Relaxed surfaces of AgBi5Nb4O18 (Cm)

Miller indices refer to the conventional cell with roughly a = 5.6 Å, b = 25.3 Å, c = 5.6 Å, beta = 90.8°. A slab's termination, or an adsorbate's site, needn't be the most stable one. Unless it was free, the lattice is the bulk crystal's, which may come from another functional.

A (151) slab (6 Ag, 30 Bi, 24 Nb and 108 O atoms), relaxed in r2SCAN+rVV10 with the first 56 atoms held:
168
Lattice="7.8159 0 0 1.8943 15.7629 0 0 0 33.3969" pbc="T T F"
O 6.455 3.973 13.717
O 6.416 1.247 13.791
O 1.985 0.9 14.238
O 4.466 14.035 14.186
O 8.278 11.531 14.447
O 7.635 14.324 14.433
O 7.798 8.591 14.531
O 3.809 8.509 14.598
O 4.103 2.586 14.763
O 3.739 11.281 14.752
Bi 7.763 6.484 15.115
Nb 1.976 2.837 15.214
Nb 5.915 2.811 15.205
Bi 1.889 9.687 15.154
Bi 3.701 0.039 15.348
Bi 3.67 6.387 15.305
Bi 5.612 9.527 15.295
Ag 1.893 15.754 15.409
O 7.986 2.735 15.631
Nb 3.925 12.882 15.681
Nb 7.802 12.867 15.657
O 2.114 13.366 15.789
O 5.996 12.488 15.86
O 5.856 7.36 16.022
O 1.867 7.315 16.119
O 2.452 4.341 16.207
O 5.729 4.108 16.525
O 5.741 1.292 16.552
O 2.571 1.603 16.77
O 4.426 14.64 16.845
O 8.397 11.665 17.24
O 7.812 14.293 17.292
O 4.394 9.161 17.501
O 3.751 11.954 17.487
O 3.914 6.221 17.585
O 7.74 6.138 17.652
O 0.219 0.216 17.817
O 7.671 8.911 17.806
Bi 3.879 4.114 18.169
Bi 5.821 7.317 18.208
Nb 2.031 0.441 18.259
Nb 5.908 0.467 18.268
Bi 1.728 7.157 18.349
Bi 7.602 4.017 18.359
Bi 1.711 13.431 18.402
Ag 5.825 13.384 18.463
O 4.102 0.365 18.685
Nb 3.918 10.497 18.711
Nb 7.857 10.512 18.734
O 6.045 10.996 18.843
O 2.112 10.118 18.914
O 1.972 4.99 19.076
O 5.798 4.945 19.173
O 6.383 1.971 19.261
O 1.845 1.738 19.579
O 3.751 14.684 19.606
O 2.019 9.059 7.475
O 2.272 3.169 8.05
O 1.737 6.004 8.11
O 5.939 3.56 8.309
Ag 7.753 4.75 8.253
O 6.459 0.627 8.368
O 4.226 7.445 8.424
O 3.706 13.235 8.56
Nb 1.82 7.902 8.745
O 7.735 13.508 8.677
O 1.811 0.257 8.812
O 7.631 7.888 8.82
Bi 3.345 4.896 8.946
Bi 7.722 11.48 9.212
Nb 5.809 7.567 9.343
Bi 3.668 11.224 9.297
Bi 5.24 14.41 9.297
Nb 5.936 2.125 9.404
Bi 9.285 14.805 9.413
Nb 2.081 1.999 9.457
O 4.081 1.702 9.633
O 8.022 2.391 9.876
O 5.752 12.092 9.988
O 1.814 12.043 10.083
O 2.299 9.055 10.208
O 5.754 6.053 10.423
O 5.546 8.973 10.453
O 2.492 6.419 10.642
O 2.536 3.728 10.687
O 6.418 0.543 11.047
O 5.878 3.291 11.191
O 4.429 14.028 11.32
O 1.892 1.033 11.448
O 3.85 11.003 11.519
O 7.666 10.958 11.481
O 8.011 4.87 11.721
O 7.754 13.64 11.81
Bi 3.623 8.86 12.003
Bi 7.781 2.541 12.139
Nb 2.031 5.276 12.051
Nb 5.891 5.147 12.202
Bi 5.741 12.034 12.19
Ag 3.925 2.418 12.309
Bi 7.574 8.79 12.316
Bi 1.587 12.084 12.301
O 4.081 5.172 12.581
Nb 3.895 15.349 12.613
Nb 7.839 15.392 12.666
O 4.114 0.006 12.779
O 2.107 14.885 12.786
O 1.832 9.744 12.984
O 6.41 6.704 13.116
O 5.821 9.772 13.091
O 1.851 3.644 13.495
O 1.797 6.51 13.459
O 8.397 12.222 19.932
O 8.396 14.946 19.853
O 4.506 9.26 20.261
O 3.949 11.908 20.368
O 8.285 6.75 20.548
O 3.849 3.755 20.645
O 7.834 3.843 20.646
O 7.698 9.547 20.569
O 6.097 13.585 20.872
O 3.884 6.49 20.994
Bi 7.76 1.755 21.226
Bi 1.919 4.95 21.256
Nb 7.902 13.71 21.334
Nb 3.943 13.835 21.269
Bi 3.736 1.679 21.402
Bi 5.597 4.849 21.358
Bi 5.693 11.016 21.454
Ag 1.97 10.924 21.704
Nb 7.865 8.095 21.784
Nb 3.966 8.217 21.796
O 2.175 13.671 21.764
O 2.13 8.438 21.859
O 6.035 7.826 22.005
O 1.882 2.559 22.235
O 5.858 2.645 22.164
O 4.439 15.298 22.359
O 7.749 12.138 22.67
O 7.84 15.017 22.702
O 4.658 12.648 22.804
O 4.388 9.941 22.873
O 8.042 6.326 23.23
O 3.892 4.56 23.343
O 8.023 9.199 23.531
O 3.926 1.497 23.657
O 7.72 1.504 23.735
O 3.921 7.457 23.746
O 2.216 11.223 24.215
Nb 4.061 11.746 24.334
Bi 1.813 2.401 24.438
Bi 5.839 2.414 24.401
Bi 9.251 15.08 24.434
Bi 5.493 15.173 24.36
Nb 3.912 5.833 24.609
Ag 5.914 8.718 24.633
Nb 7.825 11.589 24.594
O 5.913 11.147 24.805
Nb 7.738 5.819 24.952
O 1.913 0.381 25.147
O 7.882 3.979 25.088
Bi 1.539 8.827 25.132
O 5.762 5.759 25.246
O 5.795 0.426 25.289
O 3.941 13.186 25.342
O 7.968 13.236 25.251
O 2.229 5.782 25.385
O 7.897 7.464 25.916
O 8.304 10.395 25.998
